Relaxed structures from a DFT study of Ta(NtBu)(NEt2)3 adsorbed on bare Si(100), with buckled dimers (p(2×2))

They can include metastable forms and reference structures, such as a clean host or a free molecule. Learned potentials proposed many of the starting structures, and made any amorphous part.

A slab (C16H71N4Si112Ta), relaxed in r2SCAN+rVV10 with the first 64 atoms held:
204
Lattice="15.3747 0 0 0 15.3747 0 0 0 33" pbc="T T F"
H 4.983 0.012 5.007
H 6.548 0.012 5.007
H 12.671 0.012 5.007
H 14.235 0.012 5.007
H 1.136 3.827 5
H 2.708 3.827 5
H 8.823 3.827 5
H 10.395 3.827 5
H 4.98 3.861 5
H 6.551 3.861 5
H 12.667 3.861 5
H 14.239 3.861 5
H 1.14 7.676 5.007
H 2.704 7.676 5.007
H 4.983 7.699 5.007
H 6.548 7.699 5.007
H 8.827 7.676 5.007
H 10.391 7.676 5.007
H 12.671 7.699 5.007
H 14.235 7.699 5.007
H 1.136 11.514 5
H 2.708 11.514 5
H 4.98 11.548 5
H 6.551 11.548 5
H 8.823 11.514 5
H 10.395 11.514 5
H 12.667 11.548 5
H 14.239 11.548 5
H 1.14 15.363 5.007
H 2.704 15.363 5.007
H 8.827 15.363 5.007
H 10.391 15.363 5.007
Si 0 0 5.929
Si 3.844 0 5.929
Si 7.687 0 5.929
Si 11.531 0 5.929
Si 0 3.844 5.929
Si 3.844 3.844 5.929
Si 7.687 3.844 5.929
Si 11.531 3.844 5.929
Si 0 7.687 5.929
Si 3.844 7.687 5.929
Si 7.687 7.687 5.929
Si 11.531 7.687 5.929
Si 0 11.531 5.929
Si 3.844 11.531 5.929
Si 7.687 11.531 5.929
Si 11.531 11.531 5.929
Si 0 1.922 7.287
Si 3.844 1.922 7.287
Si 7.687 1.922 7.287
Si 11.531 1.922 7.287
Si 0 5.766 7.287
Si 3.844 5.766 7.287
Si 7.687 5.766 7.287
Si 11.531 5.766 7.287
Si 0 9.609 7.287
Si 3.844 9.609 7.287
Si 7.687 9.609 7.287
Si 11.531 9.609 7.287
Si 0 13.453 7.287
Si 3.844 13.453 7.287
Si 7.687 13.453 7.287
Si 11.531 13.453 7.287
Si 13.455 1.94 8.645
Si 1.919 1.991 8.643
Si 9.601 1.987 8.632
Si 13.456 5.702 8.639
Si 1.919 5.756 8.645
Si 9.602 5.765 8.643
Si 5.769 9.619 8.644
Si 13.461 9.614 8.645
Si 9.604 9.681 8.634
Si 1.921 13.431 8.65
Si 5.769 13.386 8.641
Si 9.608 13.435 8.644
Si 13.46 13.385 8.636
Si 5.767 1.946 8.652
Si 5.772 5.709 8.651
Si 1.915 9.662 8.654
Si 1.925 0.033 9.897
Si 9.606 0.034 9.89
Si 13.463 7.647 9.907
Si 1.894 7.705 9.929
Si 5.79 7.664 9.92
Si 9.594 7.738 9.897
Si 5.763 15.343 9.897
Si 13.459 15.341 9.892
Si 5.769 3.826 10.118
Si 13.446 3.82 10.1
Si 1.913 3.881 10.099
Si 9.575 3.872 10.076
Si 5.779 11.496 10.094
Si 13.48 11.5 10.085
Si 1.92 11.552 10.113
Si 9.62 11.559 10.101
Si 0.003 0.006 11.224
Si 3.844 0.002 11.23
Si 11.532 -0.001 11.208
Si 3.845 7.683 11.196
Si 11.524 7.707 11.175
Si 7.686 15.368 11.22
Si 7.7 7.694 11.274
Si 15.356 7.68 11.288
Si 3.832 3.848 11.506
Si 11.489 3.845 11.457
Si 7.69 3.874 11.542
Si 15.368 3.861 11.518
Si 0.003 11.51 11.537
Si 3.859 11.534 11.496
Si 7.697 11.511 11.513
Si 11.568 11.519 11.477
Si 11.468 5.892 12.632
Si 0.133 1.833 12.749
Si 11.412 1.832 12.719
Si 3.898 5.888 12.731
Si 3.809 9.493 12.711
Si 11.545 9.486 12.69
Si 7.561 13.54 12.744
Si 11.658 13.542 12.72
Si 3.74 1.822 12.765
Si 7.798 1.81 12.754
Si 15.222 5.849 12.846
Si 7.619 5.921 12.812
Si 0.074 9.473 12.808
Si 7.855 9.518 12.826
Si 3.954 13.556 12.764
Si 15.274 13.564 12.76
Si 13.456 1.002 13.442
Si 9.614 14.372 13.436
Si 5.769 0.933 13.496
Si 1.883 6.773 13.528
Si 5.823 8.61 13.508
Si 1.927 14.445 13.499
Si 9.625 6.634 13.904
Si 13.445 8.762 13.891
Si 13.252 6.406 14.034
Si 1.991 9.005 14.146
Si 9.764 9.012 14.137
Si 9.629 1.195 14.15
Si 1.928 1.299 14.23
Si 5.718 6.385 14.176
Si 5.768 14.08 14.224
Si 13.442 14.177 14.155
H 8.307 3.986 14.673
H 14.567 11.355 14.9
H 10.672 4.32 15.344
H 12.206 10.75 15.613
C 8.575 3.998 15.731
N 9.828 6.206 15.726
N 13.332 8.985 15.753
H 13.023 3.829 15.903
H 0.077 9.084 15.881
C 14.252 11.337 15.947
H 8.697 2.96 16.042
C 9.881 4.731 15.976
H 7.726 6.499 15.967
H 14.772 7.479 16.044
C 13.081 10.398 16.167
H 13.945 12.35 16.206
H 7.733 4.418 16.278
Ta 11.721 7.374 16.32
C 14.636 8.52 16.343
H 8.73 7.869 16.388
H 15.031 5.293 16.459
C 8.652 6.785 16.478
H 10.24 10.005 16.604
H 15.122 11.082 16.553
C 12.921 3.681 16.981
H 10.198 4.59 17.01
H 11.902 3.368 17.201
N 12.55 6.1 17.212
H 12.812 10.395 17.223
H 13.595 2.877 17.284
C 14.804 5.198 17.523
C 13.302 4.969 17.727
C 10.349 9.807 17.672
N 11.039 8.512 17.826
C 14.742 8.649 17.849
H 15.358 4.342 17.913
C 8.583 6.366 17.936
H 8.268 9.191 17.901
H 15.145 6.091 18.044
H 8.239 5.34 18.058
H 10.978 10.604 18.082
H 0.351 8.286 18.154
H 14.665 9.684 18.183
H 8.578 10.904 18.151
C 8.975 9.902 18.325
H 9.551 6.462 18.425
H 13.983 8.058 18.362
H 7.876 7.011 18.459
C 12.998 4.809 19.221
C 11.238 8.188 19.248
H 11.827 7.275 19.294
H 11.924 4.695 19.384
H 9.01 9.745 19.404
H 13.504 3.924 19.612
H 12.831 9.625 19.625
H 10.267 7.957 19.705
H 13.347 5.678 19.784
C 11.903 9.28 20.08
H 11.254 10.143 20.229
H 12.143 8.878 21.067

A slab (C16H71N4Si112Ta), relaxed in r2SCAN+rVV10 with the first 64 atoms held:
204
Lattice="15.3747 0 0 0 15.3747 0 0 0 33" pbc="T T F"
H 4.983 0.012 5.007
H 6.548 0.012 5.007
H 12.671 0.012 5.007
H 14.235 0.012 5.007
H 1.136 3.827 5
H 2.708 3.827 5
H 8.823 3.827 5
H 10.395 3.827 5
H 4.98 3.861 5
H 6.551 3.861 5
H 12.667 3.861 5
H 14.239 3.861 5
H 1.14 7.676 5.007
H 2.704 7.676 5.007
H 4.983 7.699 5.007
H 6.548 7.699 5.007
H 8.827 7.676 5.007
H 10.391 7.676 5.007
H 12.671 7.699 5.007
H 14.235 7.699 5.007
H 1.136 11.514 5
H 2.708 11.514 5
H 4.98 11.548 5
H 6.551 11.548 5
H 8.823 11.514 5
H 10.395 11.514 5
H 12.667 11.548 5
H 14.239 11.548 5
H 1.14 15.363 5.007
H 2.704 15.363 5.007
H 8.827 15.363 5.007
H 10.391 15.363 5.007
Si 0 0 5.929
Si 3.844 0 5.929
Si 7.687 0 5.929
Si 11.531 0 5.929
Si 0 3.844 5.929
Si 3.844 3.844 5.929
Si 7.687 3.844 5.929
Si 11.531 3.844 5.929
Si 0 7.687 5.929
Si 3.844 7.687 5.929
Si 7.687 7.687 5.929
Si 11.531 7.687 5.929
Si 0 11.531 5.929
Si 3.844 11.531 5.929
Si 7.687 11.531 5.929
Si 11.531 11.531 5.929
Si 0 1.922 7.287
Si 3.844 1.922 7.287
Si 7.687 1.922 7.287
Si 11.531 1.922 7.287
Si 0 5.766 7.287
Si 3.844 5.766 7.287
Si 7.687 5.766 7.287
Si 11.531 5.766 7.287
Si 0 9.609 7.287
Si 3.844 9.609 7.287
Si 7.687 9.609 7.287
Si 11.531 9.609 7.287
Si 0 13.453 7.287
Si 3.844 13.453 7.287
Si 7.687 13.453 7.287
Si 11.531 13.453 7.287
Si 5.774 1.923 8.642
Si 13.457 1.929 8.644
Si 1.919 1.979 8.64
Si 5.775 5.704 8.63
Si 13.454 5.701 8.638
Si 1.919 5.751 8.642
Si 5.767 9.629 8.648
Si 13.453 9.634 8.649
Si 1.917 9.675 8.642
Si 9.605 9.686 8.645
Si 1.913 13.437 8.642
Si 5.773 13.377 8.634
Si 9.602 1.981 8.652
Si 9.607 5.747 8.653
Si 13.459 13.398 8.653
Si 9.603 13.453 8.652
Si 1.905 0.025 9.9
Si 9.573 0.035 9.937
Si 1.921 7.718 9.9
Si 5.77 7.655 9.892
Si 9.613 7.727 9.898
Si 13.449 7.657 9.894
Si 5.791 15.322 9.893
Si 13.48 15.352 9.927
Si 5.803 3.819 10.068
Si 13.458 3.81 10.086
Si 1.927 3.87 10.088
Si 9.605 3.866 10.116
Si 5.756 11.504 10.109
Si 13.455 11.511 10.116
Si 1.9 11.559 10.098
Si 9.589 11.577 10.107
Si 3.851 15.321 11.147
Si 11.53 0.007 11.196
Si 3.849 7.678 11.221
Si 7.69 7.702 11.221
Si 11.534 7.69 11.231
Si 15.369 7.679 11.22
Si 7.661 0.015 11.306
Si 0.017 15.364 11.287
Si 3.885 3.851 11.437
Si 0 3.833 11.498
Si 7.685 3.822 11.539
Si 11.545 3.848 11.498
Si 3.816 11.54 11.496
Si 11.517 11.536 11.502
Si 7.669 11.572 11.534
Si 15.371 11.552 11.544
Si 3.894 1.783 12.555
Si 11.468 1.813 12.721
Si 3.992 5.844 12.734
Si 7.598 5.879 12.747
Si 15.248 5.852 12.738
Si 3.73 9.509 12.738
Si 3.856 13.579 12.707
Si 11.571 13.578 12.719
Si 0.121 1.844 12.809
Si 7.725 1.804 12.844
Si 11.651 5.868 12.766
Si 0.097 9.492 12.757
Si 7.81 9.528 12.751
Si 11.424 9.511 12.768
Si 15.304 13.581 12.829
Si 7.498 13.572 12.862
Si 1.935 6.66 13.433
Si 13.475 0.919 13.526
Si 9.624 6.759 13.491
Si 13.446 8.612 13.502
Si 5.774 8.67 13.459
Si 9.552 14.467 13.5
Si 5.689 1.091 13.903
Si 2.1 1.261 13.935
Si 1.945 14.296 13.889
Si 1.927 8.853 14.139
Si 9.655 1.32 14.162
Si 13.462 6.381 14.233
Si 5.786 6.463 14.176
Si 9.61 8.984 14.223
Si 5.595 14.076 14.217
Si 13.385 14.066 14.164
H 5.816 3.682 14.827
H 4.088 3.363 14.996
H 1.16 11.665 14.954
H 1.544 3.805 15.307
C 5.054 3.258 15.495
N 5.335 1.78 15.629
H 3.463 12.555 15.615
H 7.733 0.064 15.658
N 2.113 14.15 15.763
H 0.477 0.064 16.025
C 1.518 11.702 15.986
H 0.035 13.751 15.962
H 15.255 2.114 16.12
H 7.273 2.426 16.136
H 1.97 10.733 16.202
C 2.557 12.787 16.183
Ta 3.473 0.635 16.313
C 1.647 4.144 16.341
C 0.772 14.447 16.37
C 6.559 1.679 16.508
H 2.612 4.635 16.456
H 0.863 4.878 16.54
C 7.254 0.345 16.596
H 4.678 5.03 16.618
H 0.652 11.815 16.639
C 5.062 4.027 16.804
H 6.586 14.919 16.885
N 2.46 1.918 16.976
C 0.069 2.413 17.154
H 6.067 4.15 17.205
H 2.837 12.828 17.231
H 4.936 13.394 17.235
H 8.051 0.431 17.339
C 1.495 2.955 17.301
H 14.728 3.197 17.411
H 6.253 1.991 17.506
H 4.432 3.54 17.549
H 15.273 1.561 17.811
C 0.729 14.385 17.886
N 4.194 15.187 18.005
C 4.872 13.896 18.201
H 15.09 14.625 18.212
H 0.962 13.387 18.262
H 1.416 15.097 18.345
H 5.907 14.075 18.512
C 1.708 3.416 18.747
H 2.716 3.809 18.893
H 0.997 4.208 18.989
H 3.548 1.464 19.091
H 4.639 11.976 19.144
H 3.148 12.923 19.144
C 4.233 12.983 19.248
C 4.014 0.504 19.295
H 1.55 2.589 19.442
H 6.047 1.256 19.47
H 3.314 15.31 19.922
C 5.304 0.734 20.076
H 4.442 13.319 20.264
H 5.755 15.181 20.433
H 5.089 1.352 20.95

A slab (C16H71N4Si112Ta), relaxed in r2SCAN+rVV10 with the first 64 atoms held:
204
Lattice="15.3747 0 0 0 15.3747 0 0 0 33" pbc="T T F"
H 4.983 0.012 5.007
H 6.548 0.012 5.007
H 12.671 0.012 5.007
H 14.235 0.012 5.007
H 1.136 3.827 5
H 2.708 3.827 5
H 8.823 3.827 5
H 10.395 3.827 5
H 4.98 3.861 5
H 6.551 3.861 5
H 12.667 3.861 5
H 14.239 3.861 5
H 1.14 7.676 5.007
H 2.704 7.676 5.007
H 4.983 7.699 5.007
H 6.548 7.699 5.007
H 8.827 7.676 5.007
H 10.391 7.676 5.007
H 12.671 7.699 5.007
H 14.235 7.699 5.007
H 1.136 11.514 5
H 2.708 11.514 5
H 4.98 11.548 5
H 6.551 11.548 5
H 8.823 11.514 5
H 10.395 11.514 5
H 12.667 11.548 5
H 14.239 11.548 5
H 1.14 15.363 5.007
H 2.704 15.363 5.007
H 8.827 15.363 5.007
H 10.391 15.363 5.007
Si 0 0 5.929
Si 3.844 0 5.929
Si 7.687 0 5.929
Si 11.531 0 5.929
Si 0 3.844 5.929
Si 3.844 3.844 5.929
Si 7.687 3.844 5.929
Si 11.531 3.844 5.929
Si 0 7.687 5.929
Si 3.844 7.687 5.929
Si 7.687 7.687 5.929
Si 11.531 7.687 5.929
Si 0 11.531 5.929
Si 3.844 11.531 5.929
Si 7.687 11.531 5.929
Si 11.531 11.531 5.929
Si 0 1.922 7.287
Si 3.844 1.922 7.287
Si 7.687 1.922 7.287
Si 11.531 1.922 7.287
Si 0 5.766 7.287
Si 3.844 5.766 7.287
Si 7.687 5.766 7.287
Si 11.531 5.766 7.287
Si 0 9.609 7.287
Si 3.844 9.609 7.287
Si 7.687 9.609 7.287
Si 11.531 9.609 7.287
Si 0 13.453 7.287
Si 3.844 13.453 7.287
Si 7.687 13.453 7.287
Si 11.531 13.453 7.287
Si 13.452 1.937 8.647
Si 1.923 1.985 8.645
Si 9.608 1.975 8.637
Si 5.764 5.706 8.641
Si 9.607 5.747 8.638
Si 13.455 5.713 8.64
Si 1.922 5.756 8.647
Si 5.767 9.631 8.647
Si 13.453 9.635 8.642
Si 1.921 9.662 8.639
Si 9.608 9.664 8.639
Si 1.922 13.443 8.647
Si 9.611 13.418 8.63
Si 5.768 1.925 8.651
Si 5.767 13.403 8.654
Si 13.45 13.411 8.655
Si 1.93 0.035 9.916
Si 9.614 0.006 9.877
Si 1.917 7.716 9.918
Si 5.751 7.663 9.901
Si 9.601 7.708 9.899
Si 13.463 7.671 9.899
Si 5.783 15.349 9.947
Si 13.446 15.365 9.941
Si 5.752 3.809 10.089
Si 13.468 3.819 10.088
Si 1.925 3.877 10.098
Si 9.607 3.864 10.086
Si 5.772 11.513 10.107
Si 13.452 11.514 10.1
Si 1.922 11.551 10.084
Si 9.61 11.551 10.095
Si 0.01 0.015 11.245
Si 11.494 0 11.228
Si 3.839 7.686 11.237
Si 7.675 7.687 11.209
Si 11.533 7.689 11.195
Si 15.369 7.688 11.241
Si 7.738 15.334 11.23
Si 3.846 0.008 11.255
Si 3.842 3.846 11.51
Si 0.006 3.858 11.503
Si 7.679 3.853 11.476
Si 11.537 3.871 11.47
Si 0.008 11.515 11.492
Si 3.835 11.514 11.492
Si 7.702 11.535 11.516
Si 11.525 11.533 11.505
Si 7.688 1.795 12.69
Si 11.525 1.841 12.714
Si 7.542 5.873 12.725
Si 11.643 5.889 12.716
Si 7.766 9.494 12.736
Si 11.419 9.483 12.727
Si 3.92 13.534 12.731
Si 15.329 13.545 12.721
Si 11.64 13.594 12.745
Si 0.145 1.844 12.762
Si 3.729 1.83 12.773
Si 3.934 5.871 12.76
Si 15.261 5.872 12.766
Si 0.095 9.505 12.767
Si 3.723 9.505 12.761
Si 7.639 13.575 12.784
Si 13.523 0.938 13.446
Si 9.588 6.707 13.407
Si 5.716 0.92 13.504
Si 1.911 6.745 13.489
Si 5.745 8.632 13.481
Si 13.444 8.625 13.486
Si 1.938 14.425 13.504
Si 9.613 1.223 13.998
Si 9.66 14.091 13.956
Si 13.512 14.094 14.134
Si 1.93 1.276 14.232
Si 5.752 6.408 14.21
Si 13.432 6.397 14.214
Si 9.587 8.902 14.152
Si 1.912 8.969 14.217
Si 5.744 14.053 14.152
H 8.081 3.82 14.521
H 11.351 11.532 14.549
H 10.623 3.944 14.631
H 8.702 11.631 15.337
C 8.011 3.693 15.602
C 11.379 11.521 15.64
N 9.547 1.748 15.704
C 10.475 4.031 15.709
H 7.642 12.969 15.729
N 9.699 13.446 15.745
H 7.17 3.029 15.807
H 10.25 5.08 15.923
H 12.408 11.298 15.932
H 11.788 13.582 15.934
H 7.791 4.675 16.026
H 10.735 10.711 15.981
C 8.577 12.483 16.017
H 12.123 1.893 16.177
C 9.315 3.155 16.176
H 11.412 3.784 16.207
C 11.008 12.867 16.204
H 7.405 15.158 16.183
H 13.384 0.777 16.625
Ta 9.734 0.077 16.665
H 5.265 0.627 16.699
C 12.529 1.335 17.018
H 6.384 1.836 17.34
H 10.968 12.796 17.294
H 13.351 13.683 17.323
C 7.147 15.175 17.27
N 11.504 0.36 17.436
C 8.504 11.985 17.448
C 6.03 0.812 17.454
H 6.775 14.164 17.468
H 7.567 11.44 17.572
H 13.687 3.004 17.684
C 9.236 3.197 17.701
H 9.313 11.297 17.692
H 9.214 4.239 18.025
N 8.373 0.042 18.054
C 12.993 2.28 18.115
H 8.333 2.71 18.066
H 10.104 2.719 18.156
H 8.515 12.809 18.167
C 13.301 14.173 18.295
H 14.13 14.879 18.344
H 5.564 0.711 18.435
C 11.965 14.866 18.535
H 12.163 2.835 18.557
H 11.186 14.123 18.735
H 13.52 1.758 18.915
H 13.459 13.424 19.073
H 12.03 0.092 19.448
C 8.111 0.296 19.462
H 7.535 1.224 19.551
H 7.457 14.869 19.833
H 10.041 1.141 19.934
C 9.35 0.39 20.322
H 9.87 14.81 20.383
H 9.067 0.683 21.333

A slab (C16H71N4Si112Ta), relaxed in r2SCAN+rVV10 with the first 64 atoms held:
204
Lattice="15.3747 0 0 0 15.3747 0 0 0 33" pbc="T T F"
H 4.983 0.012 5.007
H 6.548 0.012 5.007
H 12.671 0.012 5.007
H 14.235 0.012 5.007
H 1.136 3.827 5
H 2.708 3.827 5
H 8.823 3.827 5
H 10.395 3.827 5
H 4.98 3.861 5
H 6.551 3.861 5
H 12.667 3.861 5
H 14.239 3.861 5
H 1.14 7.676 5.007
H 2.704 7.676 5.007
H 4.983 7.699 5.007
H 6.548 7.699 5.007
H 8.827 7.676 5.007
H 10.391 7.676 5.007
H 12.671 7.699 5.007
H 14.235 7.699 5.007
H 1.136 11.514 5
H 2.708 11.514 5
H 4.98 11.548 5
H 6.551 11.548 5
H 8.823 11.514 5
H 10.395 11.514 5
H 12.667 11.548 5
H 14.239 11.548 5
H 1.14 15.363 5.007
H 2.704 15.363 5.007
H 8.827 15.363 5.007
H 10.391 15.363 5.007
Si 0 0 5.929
Si 3.844 0 5.929
Si 7.687 0 5.929
Si 11.531 0 5.929
Si 0 3.844 5.929
Si 3.844 3.844 5.929
Si 7.687 3.844 5.929
Si 11.531 3.844 5.929
Si 0 7.687 5.929
Si 3.844 7.687 5.929
Si 7.687 7.687 5.929
Si 11.531 7.687 5.929
Si 0 11.531 5.929
Si 3.844 11.531 5.929
Si 7.687 11.531 5.929
Si 11.531 11.531 5.929
Si 0 1.922 7.287
Si 3.844 1.922 7.287
Si 7.687 1.922 7.287
Si 11.531 1.922 7.287
Si 0 5.766 7.287
Si 3.844 5.766 7.287
Si 7.687 5.766 7.287
Si 11.531 5.766 7.287
Si 0 9.609 7.287
Si 3.844 9.609 7.287
Si 7.687 9.609 7.287
Si 11.531 9.609 7.287
Si 0 13.453 7.287
Si 3.844 13.453 7.287
Si 7.687 13.453 7.287
Si 11.531 13.453 7.287
Si 1.923 1.966 8.648
Si 5.769 1.959 8.632
Si 13.448 1.951 8.646
Si 5.766 5.717 8.632
Si 13.45 5.706 8.643
Si 5.765 9.638 8.645
Si 1.921 9.659 8.633
Si 9.611 9.661 8.634
Si 1.919 13.42 8.635
Si 5.767 13.409 8.644
Si 9.612 13.424 8.637
Si 9.612 1.964 8.653
Si 1.919 5.734 8.653
Si 9.611 5.728 8.656
Si 13.452 9.64 8.656
Si 13.453 13.421 8.662
Si 1.905 -0.001 9.896
Si 5.78 0.004 9.891
Si 13.448 0.011 9.936
Si 1.917 7.71 9.9
Si 5.762 7.668 9.896
Si 9.613 7.709 9.894
Si 13.452 7.662 9.903
Si 9.646 15.372 9.909
Si 1.902 3.85 10.113
Si 5.761 3.84 10.08
Si 9.616 3.844 10.126
Si 13.439 3.826 10.105
Si 1.913 11.536 10.08
Si 5.761 11.523 10.099
Si 9.624 11.543 10.083
Si 13.459 11.527 10.117
Si 0.009 0.005 11.245
Si 3.846 0.009 11.188
Si 7.713 0.029 11.198
Si 3.842 7.69 11.224
Si 7.688 7.696 11.214
Si 11.528 7.685 11.231
Si 15.373 7.686 11.236
Si 11.531 0.013 11.278
Si 7.669 3.841 11.501
Si 15.35 3.82 11.525
Si 3.843 3.851 11.487
Si 3.83 11.533 11.489
Si 7.701 11.516 11.48
Si 11.525 11.544 11.517
Si 0.017 11.558 11.515
Si 11.534 3.799 11.551
Si 3.898 1.818 12.709
Si 7.587 1.795 12.73
Si 7.576 5.882 12.741
Si 0.054 13.597 12.742
Si 3.716 13.567 12.714
Si 7.726 13.56 12.696
Si 11.624 1.764 12.837
Si 15.203 1.81 12.809
Si 3.949 5.869 12.752
Si 11.639 5.86 12.764
Si 15.254 5.859 12.764
Si 0.112 9.517 12.756
Si 3.729 9.513 12.754
Si 7.803 9.507 12.757
Si 11.427 9.509 12.758
Si 11.612 13.573 12.777
Si 5.72 14.49 13.432
Si 1.873 0.933 13.472
Si 1.913 6.738 13.486
Si 9.611 6.753 13.491
Si 5.762 8.637 13.479
Si 13.458 8.628 13.493
Si 9.56 1.262 13.942
Si 9.636 14.128 13.965
Si 13.539 14.247 14.019
Si 5.724 1.327 14.133
Si 5.766 6.414 14.203
Si 13.447 6.404 14.225
Si 1.921 8.963 14.21
Si 9.614 8.983 14.225
Si 1.918 14.08 14.155
Si 13.438 1.293 14.313
H 13.665 11.634 14.523
H 8.319 3.841 14.687
H 10.807 3.753 15.044
H 5.152 13.228 15.475
N 13.66 13.435 15.543
C 13.673 11.981 15.564
N 9.345 1.53 15.724
C 8.181 3.713 15.764
H 0.429 11.69 15.83
H 7.208 3.247 15.926
H 12.738 11.594 16.006
C 10.651 3.575 16.112
H 8.171 4.708 16.214
H 14.818 10.268 16.21
H 7.515 12.576 16.177
Ta 9.035 15.067 16.235
C 14.864 11.359 16.279
C 9.312 2.882 16.359
H 5.274 11.738 16.405
H 0.051 0.023 16.487
H 11.487 2.973 16.472
C 5.41 12.82 16.458
H 10.67 4.545 16.615
C 13.715 14.123 16.822
N 7.216 14.555 16.785
H 13.02 14.966 16.793
C 6.847 13.127 16.85
H 5.28 15.35 16.961
H 6.565 1.112 17.195
H 4.689 13.214 17.175
H 0.463 13.858 17.237
C 15.091 14.652 17.211
H 14.879 11.623 17.338
C 6.264 0.088 17.427
H 9.217 12.687 17.497
H 13.353 13.437 17.595
H 11.608 12.116 17.709
N 10.2 14.516 17.714
C 9.084 2.732 17.861
H 7.021 12.74 17.861
H 11.347 0.835 18.056
H 8.189 2.141 18.073
H 15.049 15.132 18.194
H 9.939 2.267 18.346
H 8.941 3.717 18.31
C 9.82 13.199 18.253
C 10.988 12.284 18.588
C 11.093 15.285 18.577
H 12.034 14.744 18.7
H 10.602 11.32 18.922
C 6.173 15.261 18.934
H 9.176 13.327 19.132
H 5.799 14.268 19.189
H 7.153 0.009 19.403
H 5.49 0.619 19.368
H 11.613 12.688 19.385
H 9.528 0.675 19.882
C 10.508 0.201 19.955
H 11.172 0.873 20.501
H 10.402 14.666 20.547
